Relaxed structures from a DFT study of NH adsorbed on Co/Si-terminated CoSi2(110)

They can include metastable forms and reference structures, such as a clean host or a free molecule. Learned potentials proposed many of the starting structures, and made any amorphous part.

A slab (Co30HNSi60), relaxed in rev-vdW-DF2 with the first 54 atoms held:
92
Lattice="11.3475 0 0 -3.7825 10.6985 0 0 0 22.5" pbc="T T F"
Co 0 0 6
Si 6.935 0.446 6
Si 9.456 1.337 6
Co 5.043 1.783 6
Si 0.63 2.229 6
Si 3.152 3.12 6
Co -1.261 3.566 6
Si 5.674 4.012 6
Si 8.195 4.904 6
Co 3.783 5.349 6
Si -0.63 5.795 6
Si 1.891 6.687 6
Co -2.522 7.132 6
Si 4.413 7.578 6
Si 6.935 8.47 6
Co 2.522 8.915 6
Si -1.891 9.361 6
Si 0.63 10.253 6
Si 1.261 0.446 7.891
Co 8.195 0.892 7.891
Si 3.783 1.337 7.891
Si 6.304 2.229 7.891
Co 1.891 2.675 7.891
Si 8.826 3.12 7.891
Si 0 4.012 7.891
Co 6.935 4.458 7.891
Si 2.522 4.904 7.891
Si 5.043 5.795 7.891
Co 0.63 6.241 7.891
Si 7.565 6.687 7.891
Si -1.261 7.578 7.891
Co 5.674 8.024 7.891
Si 1.261 8.47 7.891
Si 3.782 9.361 7.891
Co -0.63 9.807 7.891
Si 6.304 10.253 7.891
Co 0 0 9.783
Si 6.935 0.446 9.783
Si 9.456 1.337 9.783
Co 5.043 1.783 9.783
Si 0.63 2.229 9.783
Si 3.152 3.12 9.783
Co -1.261 3.566 9.783
Si 5.674 4.012 9.783
Si 8.195 4.904 9.783
Co 3.783 5.349 9.783
Si -0.63 5.795 9.783
Si 1.891 6.687 9.783
Co -2.522 7.132 9.783
Si 4.413 7.578 9.783
Si 6.935 8.47 9.783
Co 2.522 8.915 9.783
Si -1.891 9.361 9.783
Si 0.63 10.253 9.783
Co 8.2 0.887 11.643
Co 6.929 4.462 11.642
Co 0.629 6.243 11.638
Co 5.674 8.024 11.64
Co -0.628 9.804 11.638
Si 1.257 0.447 11.708
Si 3.787 1.339 11.71
Si 6.307 2.235 11.676
Co 1.891 2.675 11.652
Si 8.822 3.114 11.676
Si -0.005 4.01 11.71
Si 2.525 4.902 11.708
Si 5.043 5.792 11.676
Si 7.577 6.69 11.694
Si -1.271 7.574 11.703
Si 1.272 8.473 11.703
Si 3.77 9.357 11.694
Si 6.304 10.256 11.676
Si 6.963 0.436 13.538
Co 5.109 1.786 13.538
Co 10.021 3.564 13.537
Si 8.166 4.913 13.538
Co 3.831 5.386 13.538
Si -0.634 5.787 13.522
Si 1.899 6.679 13.524
Si 4.418 7.601 13.533
Si 6.931 8.447 13.533
Si -1.898 9.369 13.525
Si 0.634 10.261 13.522
Co 7.517 10.661 13.538
Si 9.451 1.334 13.579
Si 0.621 2.226 13.552
Si 3.161 3.123 13.552
Si 5.678 4.016 13.579
Co 8.824 7.13 13.576
Co 2.523 8.918 13.576
N 1.891 2.675 14.674
H 1.891 2.673 15.694

A slab (Co30HNSi60), relaxed in rev-vdW-DF2 with the first 54 atoms held:
92
Lattice="11.3475 0 0 -3.7825 10.6985 0 0 0 22.5" pbc="T T F"
Co 0 0 6
Si 6.935 0.446 6
Si 9.456 1.337 6
Co 5.043 1.783 6
Si 0.63 2.229 6
Si 3.152 3.12 6
Co -1.261 3.566 6
Si 5.674 4.012 6
Si 8.195 4.904 6
Co 3.783 5.349 6
Si -0.63 5.795 6
Si 1.891 6.687 6
Co -2.522 7.132 6
Si 4.413 7.578 6
Si 6.935 8.47 6
Co 2.522 8.915 6
Si -1.891 9.361 6
Si 0.63 10.253 6
Si 1.261 0.446 7.891
Co 8.195 0.892 7.891
Si 3.783 1.337 7.891
Si 6.304 2.229 7.891
Co 1.891 2.675 7.891
Si 8.826 3.12 7.891
Si 0 4.012 7.891
Co 6.935 4.458 7.891
Si 2.522 4.904 7.891
Si 5.043 5.795 7.891
Co 0.63 6.241 7.891
Si 7.565 6.687 7.891
Si -1.261 7.578 7.891
Co 5.674 8.024 7.891
Si 1.261 8.47 7.891
Si 3.782 9.361 7.891
Co -0.63 9.807 7.891
Si 6.304 10.253 7.891
Co 0 0 9.783
Si 6.935 0.446 9.783
Si 9.456 1.337 9.783
Co 5.043 1.783 9.783
Si 0.63 2.229 9.783
Si 3.152 3.12 9.783
Co -1.261 3.566 9.783
Si 5.674 4.012 9.783
Si 8.195 4.904 9.783
Co 3.783 5.349 9.783
Si -0.63 5.795 9.783
Si 1.891 6.687 9.783
Co -2.522 7.132 9.783
Si 4.413 7.578 9.783
Si 6.935 8.47 9.783
Co 2.522 8.915 9.783
Si -1.891 9.361 9.783
Si 0.63 10.253 9.783
Co 8.197 0.889 11.638
Co 1.896 2.67 11.642
Co 0.625 6.245 11.642
Co 5.672 8.027 11.639
Co -0.63 9.807 11.64
Si 1.249 0.442 11.694
Si 3.782 1.34 11.676
Si 6.301 2.23 11.708
Si 8.831 3.122 11.71
Si 0.004 4.018 11.676
Co 6.934 4.458 11.652
Si 2.518 4.897 11.676
Si 5.038 5.794 11.709
Si 7.568 6.685 11.708
Si -1.261 7.575 11.676
Si 1.273 8.473 11.694
Si 3.771 9.358 11.703
Si 6.315 10.257 11.703
Si 6.928 0.454 13.524
Si 9.46 1.345 13.522
Co 4.995 1.746 13.538
Si 0.661 2.22 13.539
Co -1.195 3.569 13.538
Co 3.716 5.347 13.537
Si 1.861 6.696 13.539
Co -2.473 7.169 13.538
Si 4.407 7.57 13.521
Si 6.943 8.463 13.523
Si -1.886 9.384 13.533
Si 0.625 10.23 13.533
Co 0.002 0.003 13.575
Si 3.147 3.117 13.579
Si 5.664 4.01 13.552
Si 8.204 4.906 13.552
Si -0.626 5.799 13.579
Co 2.519 8.913 13.576
N 6.934 4.458 14.674
H 6.933 4.46 15.694
